Relaxed surfaces of W4VSb (P4/nmm)

Miller indices refer to the conventional cell with roughly a = 3.2 Å, c = 20.2 Å. A slab's termination, or an adsorbate's site, needn't be the most stable one. Unless it was free, the lattice is the bulk crystal's, which may come from another functional.

A (001) slab (4 Sb, 4 V and 16 W atoms), relaxed in r2SCAN:
24
Lattice="3.1817 0 0 0 3.1817 0 0 0 52.739" pbc="T T F"
Sb 0.795 0.795 7.374
V 2.386 2.386 9.101
W 0.795 0.795 10.505
W 2.386 2.386 12.088
W 0.795 0.795 13.661
W 2.386 2.386 15.242
W 0.795 0.795 16.817
W 2.386 2.386 18.398
W 0.795 0.795 19.97
W 2.386 2.386 21.554
V 0.795 0.795 22.959
Sb 2.386 2.386 24.679
Sb 0.795 0.795 28.06
V 2.386 2.386 29.78
W 0.795 0.795 31.185
W 2.386 2.386 32.769
W 0.795 0.795 34.341
W 2.386 2.386 35.922
W 0.795 0.795 37.497
W 2.386 2.386 39.078
W 0.795 0.795 40.651
W 2.386 2.386 42.234
V 0.795 0.795 43.638
Sb 2.386 2.386 45.364

A (111) slab (20 Sb, 20 V and 80 W atoms), relaxed in r2SCAN:
120
Lattice="4.4997 0 0 0 41.639 0 0 0 25.5563" pbc="T T F"
Sb 0 12.405 6.693
Sb 2.25 33.224 6.693
V 2.25 13.486 7.636
V 0 34.305 7.636
W 0 14.868 7.903
W 2.25 35.688 7.903
Sb 0 7.192 8.079
W 2.25 16.314 8.065
Sb 2.25 28.012 8.079
W 0 37.134 8.065
W 0 17.849 8.18
W 2.25 38.668 8.18
W 2.25 19.356 8.317
W 0 40.175 8.317
W 2.25 0.051 8.45
W 0 20.871 8.45
W 0 1.559 8.578
W 2.25 22.378 8.578
W 2.25 3.091 8.732
W 0 23.91 8.732
W 0 4.544 8.822
V 2.25 5.951 8.805
W 2.25 25.364 8.822
V 0 26.77 8.805
Sb 2.25 11.475 9.522
Sb 0 32.294 9.522
V 0 13.036 9.783
V 2.25 33.855 9.783
W 2.25 14.444 10.037
W 0 35.264 10.037
W 0 16.046 10.239
W 2.25 36.866 10.239
W 2.25 17.579 10.364
W 0 38.398 10.364
W 0 19.151 10.494
W 2.25 39.971 10.494
W 2.25 20.69 10.629
W 0 41.51 10.629
W 2.25 1.443 10.774
W 0 22.262 10.774
W 0 2.974 10.918
W 2.25 23.793 10.918
W 2.25 4.586 11.001
V 0 6.014 10.991
Sb 2.25 7.607 11.01
W 0 25.405 11.001
V 2.25 26.834 10.991
Sb 0 28.427 11.01
Sb 0 11.21 12.033
Sb 2.25 32.029 12.033
V 2.25 12.741 12.167
V 0 33.561 12.167
W 0 14.181 12.291
W 2.25 35.001 12.291
W 2.25 15.783 12.432
W 0 36.603 12.432
W 0 17.358 12.571
W 2.25 38.178 12.571
W 2.25 18.945 12.71
W 0 39.764 12.71
W 0 20.506 12.846
W 2.25 41.326 12.846
W 0 1.273 12.986
W 2.25 22.093 12.986
W 2.25 2.848 13.124
W 0 23.668 13.124
W 0 4.45 13.265
W 2.25 25.27 13.265
V 2.25 5.89 13.389
V 0 26.709 13.389
Sb 0 7.422 13.523
Sb 2.25 28.241 13.523
Sb 2.25 11.024 14.546
Sb 0 31.844 14.546
V 0 12.617 14.565
W 2.25 14.045 14.556
W 0 15.658 14.638
V 2.25 33.436 14.565
W 0 34.865 14.556
W 2.25 36.477 14.638
W 2.25 17.189 14.782
W 0 38.008 14.782
W 0 18.761 14.927
W 2.25 39.58 14.927
W 2.25 20.299 15.062
W 0 41.119 15.062
W 2.25 1.053 15.193
W 0 21.872 15.193
W 0 2.585 15.317
W 2.25 23.405 15.317
W 2.25 4.187 15.519
W 0 25.007 15.519
V 0 5.596 15.773
V 2.25 26.415 15.773
Sb 2.25 7.157 16.034
Sb 0 27.976 16.034
W 0 14.087 16.734
W 2.25 34.907 16.734
V 2.25 12.68 16.751
W 2.25 15.541 16.824
V 0 33.5 16.751
W 0 36.36 16.824
W 0 17.073 16.978
W 2.25 37.892 16.978
W 2.25 18.58 17.106
W 0 39.4 17.106
W 0 20.095 17.239
W 2.25 40.915 17.239
W 0 0.783 17.376
W 2.25 21.602 17.376
W 2.25 2.317 17.491
Sb 0 11.439 17.477
W 0 23.136 17.491
Sb 2.25 32.259 17.477
W 0 3.763 17.653
W 2.25 24.583 17.653
V 2.25 5.146 17.92
V 0 25.965 17.92
Sb 0 6.227 18.863
Sb 2.25 27.046 18.863

A (221) slab (20 Sb, 20 V and 80 W atoms), relaxed in r2SCAN:
120
Lattice="4.4997 0 0 2.2498 41.4563 0 0 0 25.7882" pbc="T T F"
Sb 4.519 12.798 6.776
Sb 4.48 33.491 7.101
V 2.269 13.893 7.702
W 4.519 15.28 7.945
Sb 2.269 28.418 7.869
V 2.23 34.589 8.023
W 2.269 16.729 8.082
Sb 4.48 7.667 8.212
W 4.519 18.265 8.167
W 2.269 19.774 8.276
W 4.48 35.977 8.267
W 4.519 21.291 8.381
W 2.23 37.426 8.405
W 2.269 22.8 8.481
W 4.48 38.962 8.491
W 4.519 24.334 8.607
V 4.519 27.198 8.628
W 2.23 40.472 8.601
W 2.23 0.533 8.707
W 2.269 25.79 8.673
W 4.48 2.043 8.809
W 2.23 3.577 8.937
W 4.48 5.032 9.002
V 2.23 6.439 8.96
Sb 2.269 11.918 9.626
V 4.519 13.482 9.859
Sb 2.23 32.611 9.944
W 2.269 14.896 10.087
V 4.48 34.18 10.177
W 4.519 16.501 10.26
W 2.269 18.035 10.355
W 2.23 35.591 10.409
W 4.519 19.61 10.458
W 2.269 21.151 10.564
W 4.48 37.197 10.582
W 4.519 22.724 10.68
W 2.23 38.731 10.679
W 2.269 24.257 10.795
W 4.519 25.87 10.847
V 2.269 27.299 10.817
Sb 4.519 28.89 10.8
W 4.48 40.306 10.782
W 4.48 0.39 10.889
W 2.23 1.964 11.007
W 4.48 3.497 11.124
V 4.48 6.539 11.144
Sb 2.23 8.131 11.136
W 2.23 5.111 11.179
Sb 4.519 11.699 12.142
V 2.27 13.232 12.248
W 4.519 14.674 12.346
W 2.269 16.278 12.457
Sb 4.48 32.393 12.46
W 4.519 17.855 12.567
V 2.23 33.925 12.565
W 2.269 19.444 12.677
W 4.48 35.369 12.668
W 4.519 21.008 12.785
W 2.23 36.973 12.779
W 2.269 22.596 12.895
W 4.48 38.55 12.89
W 4.519 24.173 13.004
W 2.23 40.138 13.001
W 2.23 0.246 13.11
W 2.269 25.777 13.114
W 4.48 1.834 13.222
V 4.519 27.222 13.215
W 2.23 3.411 13.333
Sb 2.269 28.753 13.319
W 4.48 5.015 13.445
V 2.23 6.457 13.545
Sb 4.48 7.99 13.651
V 4.519 13.152 14.648
W 2.27 14.58 14.612
Sb 2.27 11.56 14.658
W 4.519 16.194 14.665
W 2.269 17.727 14.782
W 4.519 19.301 14.898
W 2.23 35.274 14.934
W 2.269 20.842 15.004
Sb 2.23 32.254 14.979
V 4.48 33.845 14.963
W 4.48 36.887 14.987
W 4.519 22.416 15.106
W 2.23 38.419 15.105
W 2.269 23.951 15.201
W 4.48 39.993 15.221
W 4.48 0.078 15.329
W 2.23 1.652 15.433
W 4.519 25.557 15.373
W 4.48 3.187 15.53
V 2.27 26.968 15.604
W 2.23 4.792 15.704
Sb 4.519 28.537 15.835
V 4.48 6.205 15.934
Sb 2.23 7.769 16.167
V 2.27 13.254 16.833
W 4.519 14.661 16.789
W 2.27 16.116 16.853
W 4.519 17.65 16.98
W 2.27 19.16 17.08
W 4.48 35.352 17.109
W 4.519 20.678 17.185
V 2.23 33.945 17.152
W 2.23 36.808 17.176
W 2.27 22.187 17.294
W 4.48 38.342 17.303
W 4.519 23.724 17.379
W 2.23 39.851 17.404
W 2.269 25.173 17.515
W 4.48 41.368 17.511
W 4.48 1.421 17.621
Sb 4.519 12.027 17.582
W 2.23 2.957 17.708
W 4.48 4.405 17.845
V 4.519 26.561 17.757
Sb 4.48 32.724 17.91
V 2.23 5.792 18.09
Sb 2.269 27.66 18.679
Sb 4.48 6.886 19.017

A (112) slab (20 Sb, 20 V and 80 W atoms), relaxed in r2SCAN with the first 52 atoms held:
120
Lattice="4.4997 0 0 0 42.3621 0 0 0 27.2094" pbc="T T F"
W 0 18.261 11.239
W 0 39.442 11.239
W 2.25 19.799 11.573
W 2.25 40.98 11.573
Sb 0 10.099 11.767
Sb 0 31.28 11.767
W 0 0.163 11.909
W 0 21.344 11.909
V 2.25 11.779 12.132
V 2.25 32.96 12.132
W 2.25 1.7 12.243
W 2.25 22.881 12.243
W 0 13.155 12.431
W 0 34.336 12.431
W 0 3.247 12.58
W 0 24.428 12.58
W 2.25 14.702 12.768
W 2.25 35.883 12.768
V 2.25 4.623 12.879
V 2.25 25.804 12.879
W 0 16.238 13.102
W 0 37.419 13.102
Sb 0 6.302 13.244
Sb 0 27.484 13.244
W 2.25 17.783 13.437
W 2.25 38.964 13.437
W 0 19.321 13.772
W 0 40.502 13.772
Sb 2.25 9.621 13.965
Sb 2.25 30.802 13.965
W 2.25 20.866 14.108
W 2.25 42.047 14.108
V 0 11.301 14.331
V 0 32.482 14.331
W 0 1.222 14.442
W 0 22.403 14.442
W 2.25 12.677 14.63
W 2.25 33.858 14.63
W 2.25 2.769 14.778
W 2.25 23.95 14.778
W 0 14.224 14.966
W 0 35.405 14.966
V 0 4.145 15.077
V 0 25.326 15.077
W 2.25 15.76 15.3
W 2.25 36.941 15.3
Sb 2.25 5.825 15.442
Sb 2.25 27.006 15.442
W 0 17.305 15.636
W 0 38.486 15.636
W 2.25 18.843 15.97
W 2.25 40.024 15.97
Sb 0 12.082 6.623
Sb 0 33.263 6.623
V 2.25 13.008 7.712
V 2.25 34.189 7.712
W 0 14.353 8.152
W 0 35.534 8.152
W 2.25 15.774 8.497
W 2.25 36.955 8.497
W 0 17.287 8.795
W 0 38.468 8.795
W 2.25 18.78 9.124
W 2.25 39.961 9.124
Sb 2.25 10.81 9.381
Sb 2.25 31.991 9.381
W 0 20.279 9.453
W 0 41.46 9.453
W 2.25 0.596 9.774
V 0 12.317 9.792
W 2.25 21.777 9.774
V 0 33.498 9.792
W 0 2.114 10.127
W 0 23.295 10.127
W 2.25 13.692 10.22
W 2.25 34.873 10.22
Sb 2.25 6.337 10.278
Sb 2.25 27.519 10.278
W 2.25 3.571 10.437
W 2.25 24.752 10.437
W 0 15.241 10.619
W 0 36.422 10.619
V 0 4.988 10.732
V 0 26.169 10.732
W 2.25 16.747 10.931
W 2.25 37.928 10.931
W 0 20.357 16.278
W 0 41.538 16.278
V 2.25 10.936 16.477
V 2.25 32.117 16.477
W 2.25 0.683 16.59
W 2.25 21.864 16.59
W 0 12.353 16.772
W 0 33.534 16.772
Sb 0 9.586 16.931
Sb 0 30.767 16.931
W 0 2.231 16.989
W 0 23.413 16.989
W 2.25 13.81 17.082
W 2.25 34.991 17.082
V 2.25 3.607 17.418
W 0 15.327 17.435
V 2.25 24.788 17.418
W 0 36.509 17.435
Sb 0 5.113 17.829
W 2.25 16.826 17.757
Sb 0 26.294 17.829
W 2.25 38.007 17.757
W 0 18.325 18.086
W 0 39.506 18.086
W 2.25 19.818 18.414
W 2.25 40.999 18.414
W 0 0.15 18.712
W 0 21.331 18.712
W 2.25 1.57 19.058
W 2.25 22.751 19.058
V 0 2.915 19.497
V 0 24.097 19.497
Sb 2.25 3.842 20.586
Sb 2.25 25.023 20.586

A (110) slab (20 Sb, 20 V and 80 W atoms), relaxed in r2SCAN:
120
Lattice="4.4997 0 0 0 41.3952 0 0 0 23.7393" pbc="T T F"
Sb 0 7.836 6.459
Sb 2.25 12.862 6.459
Sb 0 28.533 6.459
Sb 2.25 33.559 6.459
V 2.25 6.671 7.297
V 0 14.026 7.297
V 2.25 27.369 7.297
V 0 34.724 7.297
W 0 5.269 7.438
W 2.25 15.429 7.438
W 0 25.967 7.438
W 2.25 36.126 7.438
W 2.25 0.76 7.456
W 0 2.273 7.452
W 2.25 3.812 7.474
W 0 16.885 7.474
W 2.25 18.424 7.452
W 0 19.937 7.456
W 2.25 21.458 7.456
W 0 22.971 7.452
W 2.25 24.51 7.474
W 0 37.583 7.474
W 2.25 39.122 7.452
W 0 40.635 7.456
Sb 2.25 8.507 9.352
Sb 0 12.191 9.352
Sb 2.25 29.204 9.352
Sb 0 32.888 9.352
V 0 6.922 9.471
V 2.25 13.776 9.471
V 0 27.62 9.471
V 2.25 34.473 9.471
W 0 0.772 9.644
W 2.25 5.501 9.602
W 0 15.197 9.602
W 2.25 19.926 9.644
W 0 21.469 9.644
W 2.25 26.198 9.602
W 0 35.895 9.602
W 2.25 40.623 9.644
W 2.25 2.35 9.651
W 0 3.887 9.661
W 2.25 16.811 9.661
W 0 18.347 9.651
W 2.25 23.048 9.651
W 0 24.585 9.661
W 2.25 37.508 9.661
W 0 39.045 9.651
W 2.25 0.783 11.87
W 0 2.376 11.87
W 2.25 3.956 11.87
W 0 5.564 11.87
V 2.25 7.008 11.87
Sb 0 8.547 11.87
Sb 2.25 12.151 11.87
V 0 13.689 11.87
W 2.25 15.134 11.87
W 0 16.742 11.87
W 2.25 18.322 11.87
W 0 19.914 11.87
W 2.25 21.481 11.87
W 0 23.073 11.87
W 2.25 24.653 11.87
W 0 26.262 11.87
V 2.25 27.706 11.87
Sb 0 29.244 11.87
Sb 2.25 32.848 11.87
V 0 34.387 11.87
W 2.25 35.831 11.87
W 0 37.439 11.87
W 2.25 39.02 11.87
W 0 40.612 11.87
W 0 0.772 14.095
W 2.25 2.35 14.088
W 0 3.887 14.078
W 2.25 5.501 14.138
W 0 15.197 14.138
W 2.25 16.811 14.078
W 0 18.347 14.088
W 2.25 19.926 14.095
W 0 21.469 14.095
W 2.25 23.048 14.088
W 0 24.585 14.078
W 2.25 26.198 14.138
W 0 35.895 14.138
W 2.25 37.508 14.078
W 0 39.045 14.088
W 2.25 40.623 14.095
V 0 6.922 14.269
V 2.25 13.776 14.269
V 0 27.62 14.269
V 2.25 34.473 14.269
Sb 2.25 8.507 14.387
Sb 0 12.191 14.387
Sb 2.25 29.204 14.387
Sb 0 32.888 14.387
W 2.25 0.76 16.283
W 0 2.273 16.287
W 2.25 3.812 16.265
W 0 5.269 16.301
W 2.25 15.429 16.301
W 0 16.885 16.265
W 2.25 18.424 16.287
W 0 19.937 16.283
W 2.25 21.458 16.283
W 0 22.971 16.287
W 2.25 24.51 16.265
W 0 25.967 16.301
W 2.25 36.126 16.301
W 0 37.583 16.265
W 2.25 39.122 16.287
W 0 40.635 16.283
V 2.25 6.671 16.442
V 0 14.026 16.442
V 2.25 27.369 16.442
V 0 34.724 16.442
Sb 0 7.836 17.281
Sb 2.25 12.862 17.281
Sb 0 28.533 17.281
Sb 2.25 33.559 17.281

A (223) slab (20 Sb, 20 V and 80 W atoms), relaxed in r2SCAN with the first 50 atoms held:
120
Lattice="4.4997 0 0 2.2498 41.9418 0 0 0 27.5165" pbc="T T F"
W 2.25 15.996 11.459
W 2.25 2.984 11.617
W 4.5 17.548 11.712
Sb 2.25 32.137 11.811
W 4.5 4.546 11.871
W 2.25 19.108 11.966
V 2.25 5.936 12.098
V 4.5 33.833 12.088
W 4.5 20.661 12.22
W 2.25 35.223 12.314
Sb 4.5 7.633 12.375
W 2.25 22.222 12.474
W 4.5 36.785 12.569
W 4.5 23.774 12.727
W 2.25 38.337 12.822
Sb 2.25 10.985 12.921
W 2.25 25.336 12.982
W 4.5 39.898 13.076
V 4.5 12.681 13.198
V 4.5 26.726 13.208
W 2.25 41.451 13.33
W 2.25 14.071 13.425
Sb 2.25 28.423 13.485
W 2.25 1.07 13.584
W 4.5 15.634 13.679
W 4.5 2.622 13.837
W 2.25 17.186 13.932
Sb 4.5 31.775 14.032
W 2.25 4.184 14.092
W 4.5 18.746 14.187
V 4.5 5.574 14.319
V 2.25 33.471 14.308
W 2.25 20.299 14.44
W 4.5 34.861 14.535
Sb 2.25 7.271 14.595
W 4.5 21.86 14.694
W 2.25 36.423 14.789
W 2.25 23.412 14.948
W 4.5 37.975 15.043
Sb 4.5 10.623 15.142
W 4.5 24.974 15.202
W 2.25 39.536 15.297
V 2.25 12.319 15.418
V 2.25 26.364 15.429
W 4.5 13.709 15.645
W 4.5 41.089 15.55
Sb 4.5 28.061 15.705
W 4.5 0.708 15.805
W 2.25 15.271 15.9
W 2.25 2.26 16.058
Sb 2.25 33.872 6.569
V 4.5 34.853 7.608
Sb 2.25 12.611 7.708
W 2.25 36.219 7.979
W 4.5 37.654 8.252
W 2.25 39.178 8.483
V 4.5 13.622 8.721
W 4.5 40.68 8.732
W 4.5 0.252 8.98
W 2.25 15.003 9.058
W 2.25 1.761 9.217
W 4.5 16.452 9.335
Sb 2.25 7.512 9.403
Sb 4.5 32.74 9.386
W 4.5 3.294 9.486
W 2.25 17.982 9.571
W 2.25 4.764 9.719
V 2.25 34.264 9.722
W 4.5 19.494 9.825
V 4.5 6.194 9.938
W 2.25 21.015 10.076
W 4.5 35.658 10.078
W 4.5 22.533 10.319
W 2.25 37.23 10.398
Sb 4.5 11.516 10.508
Sb 4.5 28.298 10.52
W 2.25 24.07 10.592
W 4.5 38.75 10.635
V 2.25 13.057 10.829
W 4.5 25.543 10.824
W 2.25 40.303 10.884
V 2.25 26.976 11.045
W 4.5 41.832 11.13
W 4.5 14.457 11.174
W 4.5 1.444 11.382
W 4.5 16.811 16.134
W 4.5 3.798 16.342
W 2.25 18.365 16.387
V 4.5 33.221 16.472
W 4.5 19.895 16.633
V 2.25 5.199 16.687
W 2.25 34.654 16.692
W 2.25 21.447 16.881
W 4.5 36.127 16.925
Sb 4.5 6.74 17.008
Sb 2.25 31.899 16.997
W 4.5 22.967 17.118
W 2.25 37.664 17.197
W 2.25 24.539 17.439
W 4.5 39.182 17.441
V 4.5 12.061 17.578
W 2.25 40.703 17.691
W 2.25 13.491 17.798
V 4.5 25.933 17.795
W 2.25 0.274 17.945
W 4.5 14.961 18.031
Sb 2.25 10.743 18.113
Sb 2.25 27.457 18.13
W 4.5 1.803 18.181
W 2.25 16.494 18.3
W 2.25 3.253 18.459
W 4.5 18.004 18.536
V 4.5 4.633 18.796
W 2.25 19.518 18.785
W 4.5 21.019 19.034
W 2.25 22.544 19.264
W 4.5 23.979 19.537
Sb 2.25 5.644 19.808
V 2.25 25.345 19.908
Sb 4.5 26.326 20.947

A (112) slab (20 Sb, 20 V and 80 W atoms), relaxed in r2SCAN with the first 68 atoms held:
120
Lattice="4.4997 0 0 0 42.3621 0 0 0 29.4078" pbc="T T F"
Sb 0 11.055 11.767
Sb 0 32.236 11.767
W 0 1.119 11.909
W 0 22.3 11.909
V 2.25 12.735 12.132
V 2.25 33.916 12.132
W 2.25 2.656 12.243
W 2.25 23.837 12.243
W 0 14.111 12.431
W 0 35.292 12.431
W 0 4.202 12.58
W 0 25.383 12.58
W 2.25 15.658 12.768
W 2.25 36.839 12.768
V 2.25 5.579 12.879
V 2.25 26.76 12.879
W 0 17.194 13.102
W 0 38.375 13.102
Sb 0 7.258 13.244
Sb 0 28.439 13.244
W 2.25 18.739 13.437
W 2.25 39.92 13.437
W 0 20.277 13.772
W 0 41.458 13.772
Sb 2.25 10.577 13.965
Sb 2.25 31.758 13.965
W 2.25 0.641 14.108
W 2.25 21.822 14.108
V 0 12.257 14.331
V 0 33.438 14.331
W 0 2.178 14.442
W 0 23.359 14.442
W 2.25 13.633 14.63
W 2.25 34.814 14.63
W 2.25 3.724 14.778
W 2.25 24.906 14.778
W 0 15.18 14.966
W 0 36.361 14.966
V 0 5.101 15.077
V 0 26.282 15.077
W 2.25 16.716 15.3
W 2.25 37.897 15.3
Sb 2.25 6.78 15.442
Sb 2.25 27.961 15.442
W 0 18.261 15.636
W 0 39.442 15.636
W 2.25 19.799 15.97
W 2.25 40.98 15.97
Sb 0 10.099 16.164
Sb 0 31.28 16.164
W 0 0.163 16.306
W 0 21.344 16.306
V 2.25 11.779 16.529
V 2.25 32.96 16.529
W 2.25 1.7 16.64
W 2.25 22.881 16.64
W 0 13.155 16.828
W 0 34.336 16.828
W 0 3.247 16.977
W 0 24.428 16.977
W 2.25 14.702 17.165
W 2.25 35.883 17.165
V 2.25 4.623 17.276
V 2.25 25.804 17.276
W 0 16.238 17.499
W 0 37.419 17.499
Sb 0 6.302 17.641
Sb 0 27.484 17.641
Sb 0 34.253 6.619
V 2.25 35.174 7.711
W 0 36.518 8.155
W 2.25 37.934 8.504
W 0 39.446 8.811
Sb 2.25 12.312 9.021
W 2.25 40.929 9.139
Sb 2.25 32.973 9.359
W 0 0.066 9.46
W 2.25 1.564 9.779
V 0 34.464 9.802
V 0 13.303 10.028
W 0 3.081 10.132
W 2.25 35.845 10.219
Sb 2.25 7.297 10.268
W 2.25 4.537 10.442
W 2.25 14.729 10.352
W 0 37.392 10.624
V 0 5.954 10.739
W 0 16.186 10.683
W 2.25 38.902 10.94
W 2.25 17.724 10.994
W 0 19.246 11.326
W 0 40.436 11.267
W 2.25 41.952 11.592
W 2.25 20.767 11.651
W 2.25 17.767 17.816
W 2.25 38.953 17.756
W 0 19.284 18.141
W 0 40.473 18.082
W 2.25 41.996 18.414
W 2.25 20.817 18.468
W 0 1.171 18.725
V 0 11.403 18.669
W 0 22.328 18.784
W 2.25 12.82 18.965
W 2.25 2.629 19.056
Sb 2.25 10.06 19.14
W 2.25 23.875 19.189
W 0 14.276 19.276
V 0 4.055 19.379
W 2.25 15.793 19.629
V 0 25.256 19.606
W 0 17.291 19.948
Sb 2.25 26.746 20.048
W 2.25 18.79 20.268
Sb 2.25 5.045 20.386
W 0 20.274 20.597
W 2.25 21.785 20.904
W 0 23.202 21.253
V 2.25 24.545 21.697
Sb 0 25.467 22.789

A (113) slab (20 Sb, 20 V and 80 W atoms), relaxed in r2SCAN with the first 64 atoms held:
120
Lattice="4.4997 0 0 0 43.5406 0 0 0 28.6599" pbc="T T F"
Sb 0 9.012 11.648
Sb 2.25 30.782 11.648
W 0 2.112 11.764
W 2.25 23.883 11.764
W 0 17.186 11.947
W 2.25 38.956 11.947
V 2.25 3.452 12.201
V 2.25 10.646 12.181
V 0 25.222 12.201
V 0 32.416 12.181
W 2.25 18.682 12.435
W 0 40.452 12.435
W 0 11.985 12.618
W 2.25 33.755 12.618
Sb 0 5.086 12.734
Sb 2.25 26.856 12.734
W 0 20.185 12.925
W 2.25 41.956 12.925
W 2.25 13.49 13.108
W 0 35.26 13.108
W 2.25 21.68 13.413
W 0 43.451 13.413
W 0 14.985 13.596
W 2.25 36.755 13.596
Sb 2.25 8.314 13.787
Sb 0 30.085 13.787
W 2.25 1.415 13.903
W 0 23.185 13.903
W 2.25 16.488 14.086
W 0 38.258 14.086
V 0 2.754 14.34
V 0 9.949 14.32
V 2.25 24.524 14.34
V 2.25 31.719 14.32
W 0 17.985 14.574
W 2.25 39.755 14.574
W 2.25 11.288 14.756
W 0 33.058 14.756
Sb 2.25 4.388 14.873
Sb 0 26.158 14.873
W 2.25 19.488 15.064
W 0 41.258 15.064
W 0 12.793 15.247
W 2.25 34.563 15.247
W 0 20.983 15.552
W 2.25 42.753 15.552
W 2.25 14.288 15.735
W 0 36.058 15.735
Sb 0 7.617 15.926
Sb 2.25 29.387 15.926
W 0 0.717 16.042
W 2.25 22.488 16.042
W 0 15.791 16.225
W 2.25 37.561 16.225
V 2.25 2.056 16.479
V 2.25 9.251 16.459
V 0 23.827 16.479
V 0 31.021 16.459
W 2.25 17.287 16.713
W 0 39.057 16.713
W 0 10.59 16.895
W 2.25 32.36 16.895
Sb 0 3.691 17.012
Sb 2.25 25.461 17.012
Sb 0 11.533 6.726
Sb 2.25 33.304 6.726
V 2.25 12.336 7.911
V 0 34.106 7.911
W 0 13.629 8.484
W 2.25 35.4 8.484
W 2.25 15.007 8.976
W 0 36.778 8.976
Sb 2.25 9.98 9.328
Sb 0 31.75 9.328
W 0 16.485 9.425
W 2.25 38.255 9.425
V 0 11.42 9.914
W 2.25 17.946 9.908
V 2.25 33.191 9.914
W 0 39.716 9.908
W 0 19.412 10.39
W 2.25 41.182 10.39
W 2.25 12.753 10.47
W 0 34.523 10.47
W 2.25 20.896 10.87
W 0 42.666 10.87
W 0 14.245 11.027
W 2.25 36.015 11.027
W 2.25 0.605 11.371
W 0 22.376 11.371
W 2.25 15.718 11.49
W 0 37.489 11.49
W 0 18.755 17.17
W 2.25 40.525 17.17
W 2.25 12.097 17.289
W 0 33.867 17.289
W 2.25 20.228 17.633
W 0 41.998 17.633
W 0 13.577 17.79
W 2.25 35.347 17.79
W 0 21.72 18.19
W 2.25 43.491 18.19
W 2.25 15.061 18.27
W 0 36.831 18.27
V 0 1.282 18.746
V 2.25 23.052 18.746
W 0 16.527 18.752
W 2.25 38.297 18.752
W 2.25 17.988 19.235
W 0 39.758 19.235
Sb 2.25 2.723 19.332
Sb 0 24.493 19.332
W 0 19.466 19.684
W 2.25 41.236 19.684
W 2.25 20.843 20.176
W 0 42.614 20.176
V 2.25 0.367 20.749
V 0 22.137 20.749
Sb 0 1.169 21.934
Sb 2.25 22.939 21.934
